Relaxed point defects in Mg2BeZnSe4 (I-4)

Each is one defect in a periodic cell, named by the atoms that it adds and removes. Nearby atoms may have rearranged, and its site needn't be the most stable one. Unless it was free, the lattice is the bulk crystal's, which may come from another functional.

One Se vacancy (Be6Mg12Se23Zn6, charge +2), relaxed in r2SCAN:
47
Lattice="2.8617 -8.585 -5.5855 2.8617 8.585 -5.5855 8.585 -2.8617 5.5855" pbc="T T T"
Mg 5.736 -2.882 -8.433
Zn 8.86 -0.366 -7.983
Mg 5.41 3.179 -8.032
Se 4.368 -4.472 -6.928
Se 7.027 -1.322 -6.858
Se 4.382 1.224 -6.907
Be 6.059 -5.362 -5.955
Mg 2.887 -2.809 -5.606
Be 11.458 -0.016 -5.555
Be 5.717 5.721 -5.56
Mg 8.605 -2.904 -5.511
Be 5.733 0.018 -5.546
Mg 8.59 2.861 -5.546
Se 4.466 -1.32 -4.267
Se 10.2 -1.332 -4.26
Se 7.007 1.33 -4.266
Se 4.479 4.363 -4.291
Se 6.947 -4.426 -4.229
Se 12.641 -4.428 -4.21
Mg 8.626 -5.755 -2.817
Zn 11.401 -2.852 -2.781
Zn 5.725 -2.793 -2.814
Mg 2.855 0.024 -2.824
Mg 8.605 0.008 -2.778
Zn 5.789 2.879 -2.835
Se 1.561 -1.62 -1.351
Se 4.227 1.62 -1.362
Se 9.921 -9.826 -1.339
Se 7.275 -7.304 -1.286
Se 4.269 -4.064 -1.282
Se 9.902 -4.128 -1.332
Se 7.245 -1.597 -1.334
Se 9.96 1.615 -1.323
Se 7.253 4.136 -1.325
Mg 11.079 5.35 -0.362
Be 8.566 -2.873 -0.023
Mg 5.755 0.023 -0.021
Mg 11.414 -0.032 0.023
Be 8.574 2.834 -0.013
Se 9.879 -7.227 1.277
Se 7.325 -4.189 1.327
Se 9.824 -1.548 1.306
Se 4.079 -1.442 1.301
Se 7.339 1.5 1.305
Zn 8.58 -5.73 2.745
Mg 5.686 -2.842 2.733
Zn 8.594 -0.033 2.74

One Se vacancy (Be6Mg12Se23Zn6, charge -2), relaxed in r2SCAN:
47
Lattice="2.8617 -8.585 -5.5855 2.8617 8.585 -5.5855 8.585 -2.8617 5.5855" pbc="T T T"
Mg 5.723 0.13 -10.744
Mg 5.795 2.387 -8.617
Mg 5.736 -2.917 -8.248
Se 7.025 -1.213 -6.943
Se 4.316 1.213 -6.823
Se 4.468 -4.605 -6.745
Mg 8.608 -2.703 -5.677
Be 5.715 -0.091 -5.584
Be 6.113 -5.794 -5.472
Mg 2.897 -2.948 -5.512
Se 7.036 1.299 -4.292
Se 4.452 4.378 -4.277
Se 12.655 -4.502 -4.173
Se 7.17 -4.245 -4.247
Se 4.448 -1.375 -4.19
Se 10.233 -1.341 -4.227
Zn 5.367 -7.451 -4.101
Zn 5.83 2.887 -2.898
Zn 5.716 -2.93 -2.758
Mg 8.584 -0.041 -2.78
Mg 8.548 -5.783 -2.745
Zn 11.434 -2.918 -2.741
Mg 2.858 -0.005 -2.729
Se 7.202 -7.39 -1.376
Se 4.14 -4.28 -1.445
Se 4.363 1.617 -1.432
Se 9.935 -9.874 -1.262
Se 7.233 -1.633 -1.281
Se 9.904 1.597 -1.309
Se 7.259 4.151 -1.33
Se 9.93 -4.191 -1.246
Se 1.45 -1.526 -1.232
Mg 5.761 -5.78 -0.079
Be 2.87 -2.88 -0.06
Be 8.583 -8.515 -0.011
Be 8.576 -2.902 0.037
Mg 11.425 -0.004 0.025
Be 8.549 2.839 0.028
Mg 5.665 -0.03 0.054
Se 7.27 -4.201 1.342
Se 3.981 -1.48 1.275
Se 9.876 -7.291 1.413
Se 9.838 -1.538 1.364
Se 7.318 1.472 1.365
Zn 8.595 -5.688 2.821
Mg 5.651 -2.755 2.758
Zn 8.607 -0.026 2.89

One Se vacancy (Be6Mg12Se23Zn6, charge -1, atomic moments summing to 0.4 μB), relaxed in r2SCAN:
47
Lattice="2.8617 -8.585 -5.5855 2.8617 8.585 -5.5855 8.585 -2.8617 5.5855" pbc="T T T"
Mg 5.757 0.082 -10.863
Mg 5.732 -2.905 -8.247
Se 7.052 -1.189 -6.973
Se 4.366 1.239 -6.891
Se 4.437 -4.608 -6.75
Mg 8.556 -2.752 -5.663
Be 5.728 -0.072 -5.61
Mg 2.872 2.861 -5.589
Be 5.946 -5.803 -5.47
Mg 2.884 -2.922 -5.525
Se 10.198 -1.347 -4.257
Se 7 1.317 -4.275
Se 12.685 -4.464 -4.186
Se 7.081 -4.331 -4.237
Se 4.458 -1.364 -4.219
Se 4.453 4.378 -4.249
Zn 5.505 -7.684 -3.82
Mg 2.978 -6.044 -2.991
Zn 5.709 -2.907 -2.762
Zn 11.436 -2.888 -2.768
Mg 2.86 -0.014 -2.754
Mg 8.585 -0.019 -2.794
Zn 5.782 2.872 -2.831
Zn 11.443 2.881 -2.775
Mg 8.596 -5.752 -2.737
Se 7.177 -7.366 -1.427
Se 4.142 -4.227 -1.41
Se 9.948 -9.877 -1.261
Se 9.948 -4.159 -1.259
Se 7.255 -1.638 -1.31
Se 1.463 -1.545 -1.251
Se 4.287 1.583 -1.34
Se 9.914 1.598 -1.312
Se 7.245 4.139 -1.307
Mg 5.742 -5.769 -0.061
Be 8.553 -8.549 -0.039
Be 2.852 -2.864 -0.027
Be 8.585 -2.892 0.031
Mg 5.736 -0.05 0.031
Be 8.572 2.847 0.027
Se 7.277 -4.2 1.336
Se 9.858 -1.531 1.342
Se 4.007 -1.441 1.293
Se 9.859 -7.294 1.369
Se 7.339 1.482 1.366
Mg 5.655 -2.784 2.786
Zn 8.609 -0.04 2.859

One Se vacancy (Be6Mg12Se23Zn6, charge -3, atomic moments summing to 0.4 μB), loosely relaxed in r2SCAN:
47
Lattice="2.8617 -8.585 -5.5855 2.8617 8.585 -5.5855 8.585 -2.8617 5.5855" pbc="T T T"
Mg 5.771 0.094 -10.854
Mg 5.876 2.422 -8.467
Mg 5.741 -2.87 -8.274
Se 7.028 -1.22 -6.911
Se 4.445 -4.547 -6.812
Se 4.308 1.197 -6.779
Mg 8.613 -2.714 -5.66
Be 5.709 -0.124 -5.562
Be 6.052 -5.787 -5.515
Mg 2.903 -2.95 -5.493
Mg 2.844 2.857 -5.538
Zn 4.917 -7.204 -4.264
Se 7.048 1.294 -4.31
Se 4.46 4.397 -4.269
Se 12.652 -4.485 -4.209
Se 7.173 -4.253 -4.239
Se 10.258 -1.354 -4.22
Se 4.419 -1.358 -4.143
Zn 5.845 2.888 -2.907
Zn 5.71 -2.945 -2.752
Mg 8.587 -0.055 -2.791
Mg 8.535 -5.796 -2.739
Zn 11.454 -2.928 -2.732
Mg 2.825 0.02 -2.643
Se 4.158 -4.211 -1.35
Se 4.393 1.645 -1.437
Se 9.94 -9.9 -1.289
Se 7.285 -7.42 -1.321
Se 1.443 -1.621 -1.281
Se 7.244 -1.625 -1.276
Se 9.906 1.573 -1.314
Se 7.282 4.164 -1.343
Se 9.939 -4.194 -1.246
Mg 5.771 -5.815 -0.14
Be 8.645 -8.534 0
Be 8.572 -2.919 0.043
Be 2.902 -2.841 -0.025
Be 8.553 2.841 0.012
Mg 5.629 -0.035 0.069
Se 7.297 -4.256 1.332
Se 4 -1.477 1.329
Se 7.309 1.481 1.344
Se 9.941 -7.353 1.424
Se 9.829 -1.541 1.374
Mg 5.683 -2.775 2.711
Zn 8.642 -5.771 2.778
Zn 8.588 -0.011 2.885

One Mg vacancy (Be6Mg11Se24Zn6, charge -2), relaxed in r2SCAN:
47
Lattice="2.8617 -8.585 -5.5855 2.8617 8.585 -5.5855 8.585 -2.8617 5.5855" pbc="T T T"
Mg 5.682 -2.795 -8.477
Se 4.417 -4.431 -6.936
Se 7.062 -1.241 -6.942
Se 4.374 1.249 -6.937
Be 5.713 -5.737 -5.56
Mg 2.874 -2.877 -5.589
Mg 8.595 -2.833 -5.628
Be 5.716 -0.002 -5.61
Se 4.466 -7.094 -4.375
Se 12.714 -4.355 -4.354
Se 7.014 -4.351 -4.278
Se 10.177 -1.334 -4.269
Se 6.988 1.339 -4.27
Se 4.462 4.359 -4.276
Se 4.451 -1.323 -4.25
Zn 5.692 -8.513 -2.892
Mg 2.912 -5.806 -2.898
Zn 11.486 -2.942 -2.873
Mg 8.587 -5.72 -2.794
Zn 5.715 -2.877 -2.801
Mg 8.592 -0.005 -2.792
Zn 5.718 2.867 -2.793
Mg 2.79 -0.048 -2.709
Se 4.209 -4.168 -1.351
Se 7.231 -7.316 -1.338
Se 9.929 -4.116 -1.315
Se 7.238 -1.61 -1.319
Se 4.221 1.594 -1.326
Se 9.918 1.589 -1.317
Se 7.242 4.116 -1.333
Se 9.968 -9.851 -1.226
Se 1.504 -1.599 -1.229
Be 8.615 -8.592 -0.053
Be 2.855 -2.865 -0.056
Mg 5.743 -5.715 0.003
Be 8.587 -2.871 0.027
Mg 5.701 -0.022 0.027
Mg 11.441 -0.02 -0.007
Be 8.592 2.876 0.056
Se 9.847 -7.234 1.328
Se 4.146 -1.571 1.347
Se 9.839 -1.518 1.346
Se 7.308 1.5 1.331
Se 7.337 -4.212 1.351
Zn 8.675 -5.694 2.873
Mg 5.806 -2.812 2.882
Zn 8.519 -0.03 2.881

One Mg vacancy (Be6Mg11Se24Zn6, charge -1, atomic moments summing to 0.6 μB), relaxed in r2SCAN:
47
Lattice="2.8617 -8.585 -5.5855 2.8617 8.585 -5.5855 8.585 -2.8617 5.5855" pbc="T T T"
Mg 5.722 -2.797 -8.48
Se 4.424 -4.413 -6.94
Se 7.058 -1.236 -6.943
Se 4.371 1.247 -6.941
Be 5.73 -5.721 -5.582
Mg 2.876 -2.859 -5.589
Mg 8.583 -2.842 -5.628
Be 5.707 -0.001 -5.607
Be 5.723 5.7 -5.605
Se 4.468 -7.072 -4.377
Se 12.694 -4.369 -4.356
Se 6.997 -4.353 -4.27
Se 10.171 -1.331 -4.28
Se 6.989 1.333 -4.281
Se 4.468 4.346 -4.272
Se 4.444 -1.317 -4.24
Zn 5.695 -8.551 -2.89
Mg 2.878 -5.79 -2.886
Zn 11.47 -2.9 -2.871
Mg 8.59 -5.714 -2.802
Zn 5.708 -2.863 -2.794
Mg 8.58 -0.009 -2.796
Zn 5.724 2.844 -2.802
Mg 2.799 -0.03 -2.701
Mg 8.666 5.73 -2.701
Se 7.23 -7.322 -1.361
Se 4.195 -4.163 -1.359
Se 9.936 -4.112 -1.331
Se 7.239 -1.611 -1.316
Se 4.226 1.594 -1.315
Se 9.922 1.582 -1.324
Se 7.234 4.1 -1.329
Se 9.963 -9.828 -1.223
Se 1.504 -1.605 -1.204
Be 8.594 -8.571 -0.028
Mg 5.737 -5.718 -0.004
Be 8.59 -2.868 0.018
Mg 5.713 -0.023 0.029
Mg 11.44 -0.026 -0.005
Be 8.59 2.853 0.018
Se 9.842 -7.219 1.327
Se 7.344 -4.214 1.342
Se 4.155 -1.575 1.357
Se 9.842 -1.529 1.35
Se 7.33 1.491 1.351
Zn 8.652 -5.688 2.874
Zn 8.581 -0.023 2.874

One Zn vacancy (Be6Mg12Se24Zn5, charge -2), relaxed in r2SCAN:
47
Lattice="2.8617 -8.585 -5.5855 2.8617 8.585 -5.5855 8.585 -2.8617 5.5855" pbc="T T T"
Mg 5.717 -0.01 -11.16
Mg 5.799 -2.94 -8.426
Zn 8.577 -0.041 -8.372
Mg 5.706 2.868 -8.346
Se 4.369 -4.463 -6.898
Se 7.083 -1.318 -6.908
Se 4.383 1.242 -6.901
Be 5.731 -5.793 -5.591
Mg 8.651 -2.951 -5.641
Mg 2.867 -2.852 -5.585
Be 5.806 -0.005 -5.566
Be 11.437 -0.012 -5.587
Mg 2.927 2.923 -5.552
Be 5.644 5.724 -5.573
Mg 8.496 2.811 -5.535
Se 6.975 -4.383 -4.251
Se 10.182 -1.352 -4.261
Se 4.454 -1.34 -4.261
Se 6.931 1.331 -4.257
Se 4.522 4.377 -4.278
Se 4.43 -7.074 -4.222
Se 12.737 -4.395 -4.224
Mg 8.536 0.047 -2.853
Mg 8.577 -5.729 -2.8
Zn 5.725 -2.851 -2.79
Zn 11.466 -2.855 -2.797
Mg 2.921 0.089 -2.752
Zn 11.425 2.883 -2.788
Mg 8.522 5.67 -2.752
Se 1.517 -1.556 -1.366
Se 9.921 -9.853 -1.326
Se 7.232 -7.324 -1.318
Se 4.197 -4.1 -1.327
Se 9.917 -4.114 -1.322
Se 7.239 -1.574 -1.319
Se 9.935 1.594 -1.33
Se 4.201 1.675 -1.319
Se 7.255 4.059 -1.337
Be 8.568 -2.842 0.001
Mg 5.663 0.079 -0.049
Be 8.579 2.926 -0.027
Se 9.84 -7.239 1.322
Se 7.302 -4.199 1.303
Se 4.132 -1.506 1.31
Se 9.855 -1.506 1.311
Se 7.33 1.527 1.327
Zn 8.586 0.007 2.789

One Zn vacancy (Be6Mg12Se24Zn5, charge -1, atomic moments summing to 0.6 μB), relaxed in r2SCAN:
47
Lattice="2.8617 -8.585 -5.5855 2.8617 8.585 -5.5855 8.585 -2.8617 5.5855" pbc="T T T"
Mg 5.723 -0.004 -11.156
Mg 5.788 -2.936 -8.379
Zn 8.581 -0.027 -8.373
Mg 5.716 2.87 -8.368
Se 4.371 -4.474 -6.896
Se 7.089 -1.3 -6.899
Se 4.381 1.236 -6.935
Be 5.741 -5.763 -5.58
Mg 2.862 -2.854 -5.587
Mg 8.645 -2.927 -5.602
Be 5.755 -0.006 -5.593
Be 11.435 -0.007 -5.575
Mg 8.532 2.849 -5.563
Mg 2.883 2.86 -5.6
Se 4.459 -1.34 -4.267
Se 6.916 1.358 -4.304
Se 4.491 4.379 -4.343
Se 4.453 -7.071 -4.237
Se 6.982 -4.379 -4.245
Se 12.733 -4.41 -4.243
Se 10.169 -1.328 -4.243
Mg 8.575 -5.728 -2.786
Zn 11.449 -2.869 -2.808
Zn 5.738 -2.844 -2.796
Mg 2.923 0.074 -2.773
Mg 8.52 0.065 -2.82
Mg 8.525 5.664 -2.747
Se 9.911 -9.862 -1.311
Se 7.23 -7.33 -1.311
Se 4.212 -4.101 -1.345
Se 9.917 -4.114 -1.32
Se 1.532 -1.573 -1.338
Se 7.238 -1.572 -1.317
Se 9.933 1.612 -1.327
Se 4.213 1.663 -1.31
Se 7.224 4.053 -1.32
Be 2.858 -2.855 -0.009
Be 8.571 -2.845 0
Mg 5.691 0.061 -0.022
Be 8.565 2.89 -0.009
Se 9.84 -7.235 1.324
Se 7.309 -4.193 1.314
Se 4.135 -1.511 1.32
Se 9.844 -1.514 1.323
Se 7.331 1.52 1.345
Zn 8.576 -5.698 2.792
Zn 8.573 -0.007 2.803

One Be vacancy (Be5Mg12Se24Zn6, charge -2), relaxed in r2SCAN:
47
Lattice="2.8617 -8.585 -5.5855 2.8617 8.585 -5.5855 8.585 -2.8617 5.5855" pbc="T T T"
Mg 5.716 -0.006 -11.134
Mg 5.778 -2.835 -8.367
Zn 8.58 -0.083 -8.39
Mg 5.667 2.826 -8.359
Se 7.106 -1.274 -6.974
Se 4.323 1.291 -6.952
Se 4.38 -4.454 -6.915
Be 5.723 -5.726 -5.592
Mg 8.523 -2.822 -5.647
Mg 2.899 2.836 -5.629
Be 5.73 5.684 -5.586
Mg 2.882 -2.829 -5.54
Mg 8.569 2.807 -5.523
Se 4.468 -7.062 -4.269
Se 6.979 -4.382 -4.266
Se 10.139 -1.318 -4.31
Se 4.47 4.37 -4.263
Se 12.69 -4.372 -4.234
Se 4.429 -1.399 -4.218
Se 7.017 1.375 -4.213
Mg 8.582 -5.705 -2.801
Zn 5.634 -2.867 -2.797
Zn 11.434 -2.745 -2.794
Mg 2.898 -0.052 -2.811
Mg 8.57 0.055 -2.809
Zn 5.82 2.861 -2.814
Zn 11.454 2.856 -2.784
Se 7.248 -7.321 -1.358
Se 9.934 -9.843 -1.322
Se 4.201 -4.175 -1.295
Se 9.929 -4.115 -1.335
Se 1.511 -1.604 -1.296
Se 7.263 -1.62 -1.343
Se 4.208 1.619 -1.337
Se 9.937 1.617 -1.29
Se 7.259 4.154 -1.281
Mg 5.746 0.006 -0.063
Be 8.557 -8.573 -0.015
Be 8.597 -2.862 -0.009
Be 8.601 2.885 0.012
Se 9.832 -7.239 1.301
Se 7.338 -4.202 1.325
Se 4.173 -1.529 1.267
Se 9.854 -1.525 1.329
Se 7.325 1.518 1.314
Mg 5.726 -2.866 2.789
Zn 8.608 0.002 2.789

One Be vacancy (Be5Mg12Se24Zn6, charge -1, atomic moments summing to 0.6 μB), relaxed in r2SCAN:
47
Lattice="2.8617 -8.585 -5.5855 2.8617 8.585 -5.5855 8.585 -2.8617 5.5855" pbc="T T T"
Mg 5.722 -0.001 -11.158
Mg 5.729 -2.852 -8.389
Se 7.094 -1.239 -7.022
Se 4.33 1.267 -7.014
Se 4.375 -4.454 -6.915
Be 5.733 -5.716 -5.608
Mg 8.518 -2.806 -5.604
Mg 2.9 2.822 -5.569
Be 5.725 5.69 -5.579
Mg 2.873 -2.845 -5.535
Mg 8.586 2.823 -5.519
Se 4.483 -7.059 -4.294
Se 6.969 -4.369 -4.268
Se 12.688 -4.376 -4.265
Se 10.147 -1.306 -4.28
Se 4.429 -1.381 -4.245
Se 7.003 1.372 -4.247
Se 4.482 4.367 -4.245
Zn 5.746 -8.611 -2.834
Mg 2.884 -5.736 -2.798
Mg 8.578 -5.709 -2.807
Zn 5.643 -2.848 -2.795
Zn 11.404 -2.836 -2.819
Mg 2.895 -0.059 -2.798
Mg 8.552 0.07 -2.792
Zn 5.815 2.841 -2.793
Zn 11.452 2.86 -2.776
Mg 8.594 5.718 -2.786
Se 9.934 -9.837 -1.32
Se 7.251 -7.318 -1.343
Se 4.212 -4.156 -1.29
Se 9.919 -4.126 -1.325
Se 1.514 -1.613 -1.293
Se 7.254 -1.616 -1.34
Se 4.211 1.613 -1.336
Se 9.95 1.603 -1.283
Se 7.241 4.159 -1.281
Be 8.571 -8.578 -0.009
Be 8.591 -2.859 -0.004
Mg 5.738 0.004 -0.043
Be 8.588 2.872 0.01
Se 9.83 -7.255 1.33
Se 7.344 -4.199 1.331
Se 4.162 -1.536 1.287
Se 9.855 -1.536 1.337
Se 7.324 1.517 1.316
Zn 8.604 0.004 2.788

One interstitial Se atom (Be6Mg12Se25Zn6, charge -2), loosely relaxed in r2SCAN:
49
Lattice="2.8617 -8.585 -5.5855 2.8617 8.585 -5.5855 8.585 -2.8617 5.5855" pbc="T T T"
Mg 5.767 -2.789 -8.114
Se 4.354 1.369 -6.879
Se 7.148 -1.144 -6.777
Se 4.784 -3.843 -5.776
Mg 8.628 -2.913 -5.551
Be 11.413 -0.037 -5.593
Be 5.698 0.159 -5.539
Be 5.902 -5.668 -5.362
Mg 2.805 2.92 -5.395
Mg 2.752 -2.571 -5.263
Se 4.582 4.616 -4.394
Se 4.469 -7.082 -4.25
Se 12.804 -4.317 -4.174
Se 10.209 -1.339 -4.228
Se 6.995 1.453 -4.234
Se 7.365 -4.591 -4.073
Se 4.357 -0.906 -4.11
Zn 5.56 -3.015 -3.374
Mg 2.811 -5.696 -2.862
Zn 5.724 3.12 -2.859
Zn 5.73 -8.619 -2.833
Mg 8.842 -6.059 -2.76
Zn 11.484 -2.838 -2.757
Mg 8.575 0.007 -2.78
Mg 2.587 0.337 -2.834
Zn 11.354 2.886 -2.822
Se 7.122 -1.756 -1.647
Se 4.207 -4.07 -1.517
Se 1.494 -1.52 -1.453
Se 9.908 -9.888 -1.357
Se 9.973 -4.263 -1.436
Se 4.083 1.818 -1.431
Se 7.228 4.245 -1.397
Se 7.245 -7.394 -1.329
Se 9.966 1.579 -1.321
Mg 5.597 -0.036 -0.479
Be 8.39 -3.105 -0.32
Mg 5.632 -5.739 -0.159
Be 2.941 -2.769 -0.152
Mg 0.012 -0.014 -0.013
Be 9.254 2.167 0.755
Se 9.589 -1.828 0.918
Se 7.15 1.342 0.98
Se 7.189 -4.283 1.201
Se 4.169 -1.397 1.151
Se 9.765 -7.22 1.299
Zn 8.216 -0.368 2.334
Se 10.215 0.942 2.344
Mg 5.628 -2.847 2.677

One interstitial Se atom (Be6Mg12Se25Zn6, charge -1, atomic moments summing to 0.6 μB), relaxed in r2SCAN:
49
Lattice="2.8617 -8.585 -5.5855 2.8617 8.585 -5.5855 8.585 -2.8617 5.5855" pbc="T T T"
Mg 5.881 -2.713 -8.354
Mg 5.677 2.868 -8.399
Se 7.16 -1.126 -6.854
Se 4.366 1.303 -6.858
Se 4.705 -3.923 -6.294
Mg 8.623 -2.853 -5.612
Be 11.416 -0.01 -5.601
Be 5.732 0.069 -5.558
Mg 8.498 2.816 -5.648
Be 5.807 -5.628 -5.475
Mg 2.842 2.865 -5.434
Se 4.601 4.545 -4.406
Se 4.457 -7.023 -4.287
Se 7.138 -4.399 -4.161
Se 12.786 -4.275 -4.232
Se 10.199 -1.323 -4.239
Se 4.444 -1.174 -4.173
Se 6.964 1.384 -4.209
Zn 5.745 -8.547 -2.86
Zn 5.714 -2.867 -2.923
Mg 8.479 5.722 -2.867
Mg 8.651 -5.888 -2.825
Zn 11.469 -2.83 -2.768
Mg 8.598 0.022 -2.769
Mg 2.721 0.151 -2.847
Zn 11.375 2.867 -2.783
Zn 5.725 3.072 -2.835
Se 9.942 -4.243 -1.453
Se 9.89 -9.866 -1.363
Se 4.216 -4.103 -1.43
Se 7.208 -1.661 -1.439
Se 1.516 -1.56 -1.413
Se 4.071 1.779 -1.449
Se 7.207 4.211 -1.372
Se 7.236 -7.343 -1.328
Se 9.974 1.563 -1.278
Mg 5.587 0.025 -0.355
Be 8.448 -3.118 -0.215
Be 2.947 -2.782 -0.116
Mg 11.331 -5.553 0.2
Be 9.204 2.247 0.744
Se 9.666 -1.858 1.021
Se 7.109 1.435 1.059
Se 4.159 -1.406 1.191
Se 9.783 -7.242 1.326
Se 7.21 -4.291 1.263
Zn 8.165 -0.365 2.322
Se 10.171 0.934 2.304
Mg 8.612 -2.837 5.522

One interstitial Mg atom (Be6Mg13Se24Zn6, charge +2), loosely relaxed in r2SCAN:
49
Lattice="2.8617 -8.585 -5.5855 2.8617 8.585 -5.5855 8.585 -2.8617 5.5855" pbc="T T T"
Zn 8.589 -0.008 -8.338
Mg 5.723 -2.876 -8.12
Se 4.34 -4.518 -6.851
Se 4.44 1.207 -6.924
Se 7.117 -1.258 -6.83
Be 5.728 -0.041 -5.551
Be 11.423 0.001 -5.605
Mg 8.553 2.853 -5.61
Be 5.716 -5.724 -5.534
Mg 8.594 -2.913 -5.541
Se 4.46 -1.361 -4.256
Se 10.214 -1.376 -4.273
Se 6.957 1.35 -4.26
Se 4.49 -7.051 -4.202
Se 6.969 -4.388 -4.237
Se 12.729 -4.392 -4.237
Se 4.414 4.349 -4.24
Mg 8.508 -0.114 -2.891
Mg 2.869 -5.708 -2.779
Mg 8.56 -5.738 -2.781
Zn 5.717 -2.868 -2.78
Mg 2.915 0.053 -2.849
Mg 8.567 5.717 -2.805
Zn 11.372 -2.785 -2.687
Zn 5.777 2.73 -2.667
Se 9.876 -9.815 -1.361
Se 1.502 -1.556 -1.36
Se 9.903 1.523 -1.373
Se 7.227 -7.328 -1.302
Se 4.18 -4.105 -1.313
Se 9.92 -4.14 -1.313
Se 7.23 -1.616 -1.315
Se 4.176 1.586 -1.277
Se 7.246 4.108 -1.324
Mg 11.432 -11.226 0.012
Mg 11.434 -5.732 0.019
Be 2.932 -2.86 0.018
Be 8.566 -2.885 -0.023
Mg 11.43 -0.235 -0.005
Mg 5.711 -0.032 0.018
Be 8.479 2.821 0.005
Mg 11.427 2.842 0.003
Se 9.849 -7.287 1.306
Se 7.276 -4.195 1.282
Se 4.091 -1.523 1.348
Se 7.305 1.508 1.331
Se 9.788 -1.567 1.352
Zn 8.56 -5.732 2.586
Zn 8.571 0.012 2.793

One interstitial Zn atom (Be6Mg12Se24Zn7, charge +2), relaxed in r2SCAN:
49
Lattice="2.8617 -8.585 -5.5855 2.8617 8.585 -5.5855 8.585 -2.8617 5.5855" pbc="T T T"
Mg 5.722 -2.854 -8.408
Mg 5.714 2.856 -8.381
Se 7.034 -1.226 -6.955
Se 4.391 -4.45 -6.918
Se 4.382 1.263 -6.901
Be 5.638 -5.737 -5.594
Zn 8.584 -5.73 -5.555
Mg 2.865 -2.893 -5.556
Mg 8.586 -2.673 -5.6
Be 5.723 0.012 -5.617
Mg 2.868 8.561 -5.574
Be 11.443 0.015 -5.548
Se 4.461 -7.061 -4.272
Se 7.024 -4.389 -4.278
Se 12.691 -4.378 -4.256
Se 4.504 -1.368 -4.288
Se 7.004 1.31 -4.287
Se 4.44 4.399 -4.308
Se 10.214 -1.325 -4.229
Zn 5.719 2.861 -2.992
Mg 2.811 -0.099 -2.896
Zn 5.716 -8.564 -2.806
Zn 11.466 -2.853 -2.778
Mg 8.609 0.021 -2.791
Zn 5.643 -2.747 -2.672
Mg 8.594 -5.716 -2.588
Se 4.205 1.572 -1.367
Se 7.229 4.145 -1.358
Se 9.903 -9.859 -1.28
Se 7.221 -7.361 -1.294
Se 4.214 -4.135 -1.321
Se 9.979 -4.099 -1.267
Se 1.531 -1.601 -1.325
Se 7.303 -1.629 -1.335
Se 9.928 1.625 -1.327
Mg 5.734 -5.726 0.009
Be 2.863 -2.871 -0.028
Be 8.597 -2.888 0.027
Mg 5.72 -0.166 -0.011
Mg 11.44 0.005 -0.033
Be 8.668 2.871 -0.004
Se 9.84 -7.242 1.337
Se 7.332 -4.208 1.328
Se 4.087 -1.541 1.331
Se 9.836 -1.496 1.321
Se 7.291 1.52 1.32
Mg 5.778 -2.793 2.724
Zn 8.601 -5.716 2.795
Zn 8.668 -0.149 2.945

Se in place of one Mg atom (Be6Mg11Se25Zn6, charge +2), relaxed in r2SCAN:
48
Lattice="2.8617 -8.585 -5.5855 2.8617 8.585 -5.5855 8.585 -2.8617 5.5855" pbc="T T T"
Mg 5.774 -2.892 -8.365
Mg 5.641 2.879 -8.354
Zn 8.609 -0.13 -8.308
Se 4.364 -4.463 -6.933
Se 7.038 -1.284 -6.881
Se 4.378 1.248 -6.901
Be 5.743 -5.702 -5.701
Mg 8.529 -2.922 -5.566
Be 5.703 -0.013 -5.573
Mg 8.562 2.849 -5.616
Be 11.372 0.02 -5.521
Be 5.762 5.667 -5.506
Se 4.469 -7.09 -4.253
Se 12.681 -4.381 -4.275
Se 4.45 -1.362 -4.272
Se 10.15 -1.37 -4.282
Se 6.973 1.334 -4.293
Se 4.454 4.361 -4.271
Se 6.898 -4.456 -4.238
Zn 11.369 2.826 -2.862
Mg 8.583 -5.732 -2.81
Zn 5.708 -2.844 -2.792
Mg 2.895 0.04 -2.841
Mg 8.552 -0.012 -2.82
Zn 5.727 2.837 -2.829
Mg 8.549 5.656 -2.842
Zn 11.395 -2.771 -2.742
Se 9.861 -9.774 -1.377
Se 7.247 -7.358 -1.357
Se 4.163 -4.104 -1.351
Se 9.924 -4.129 -1.355
Se 1.561 -1.675 -1.351
Se 9.925 1.585 -1.355
Se 7.238 -1.614 -1.338
Se 4.214 1.598 -1.334
Se 7.211 4.111 -1.338
Be 8.545 2.81 -0.139
Mg 11.434 -5.716 -0.018
Be 8.573 -2.874 -0.039
Mg 5.754 0.009 -0.02
Mg 11.431 -0.014 -0.009
Se 9.828 -7.243 1.301
Se 7.317 -4.212 1.282
Se 4.134 -1.514 1.309
Se 9.83 -1.548 1.298
Se 7.37 1.559 1.313
Zn 8.657 0.018 2.718
Se 8.577 -2.876 5.55

Se in place of one Mg atom (Be6Mg11Se25Zn6, charge -2), relaxed in r2SCAN:
48
Lattice="2.8617 -8.585 -5.5855 2.8617 8.585 -5.5855 8.585 -2.8617 5.5855" pbc="T T T"
Mg 5.69 -2.843 -8.416
Se 4.456 -4.513 -6.887
Se 7.094 -1.309 -6.884
Se 4.453 1.19 -6.944
Mg 2.97 2.873 -5.701
Mg 2.867 -2.966 -5.585
Mg 8.645 -2.866 -5.561
Be 5.742 -0.062 -5.578
Be 5.779 -5.779 -5.502
Mg 8.413 3.002 -5.454
Be 11.168 0.209 -5.327
Se 4.554 -7.113 -4.282
Se 12.732 -4.395 -4.296
Se 4.489 -1.423 -4.266
Se 7.096 -4.432 -4.228
Se 6.945 1.31 -4.196
Se 4.479 4.356 -4.247
Se 10.13 -1.348 -4.109
Mg 2.947 -5.842 -2.877
Zn 5.717 -8.571 -2.8
Zn 5.762 -2.951 -2.794
Zn 11.511 -2.998 -2.808
Mg 2.878 -0.057 -2.776
Mg 8.624 -5.915 -2.747
Mg 8.546 0.009 -2.686
Zn 5.716 2.866 -2.723
Se 9.176 -9.094 -1.548
Se 4.137 -4.118 -1.358
Se 9.944 -4.23 -1.336
Se 7.232 -1.666 -1.292
Se 1.563 -1.563 -1.255
Se 4.248 1.55 -1.287
Se 9.956 1.623 -1.318
Se 7.293 4.117 -1.301
Se 6.988 -7.149 -1.188
Be 8.627 -2.942 -0.033
Be 2.861 -2.831 0.003
Mg 5.732 -0.071 0.08
Be 8.62 2.84 0.08
Se 10.026 -1.592 1.13
Se 7.354 -4.227 1.309
Se 7.427 1.399 1.334
Se 9.834 -7.238 1.433
Se 4.158 -1.613 1.391
Zn 8.826 -0.263 2.826
Zn 8.669 -5.631 2.882
Mg 5.938 -2.837 2.948
Se 8.096 -2.132 4.301
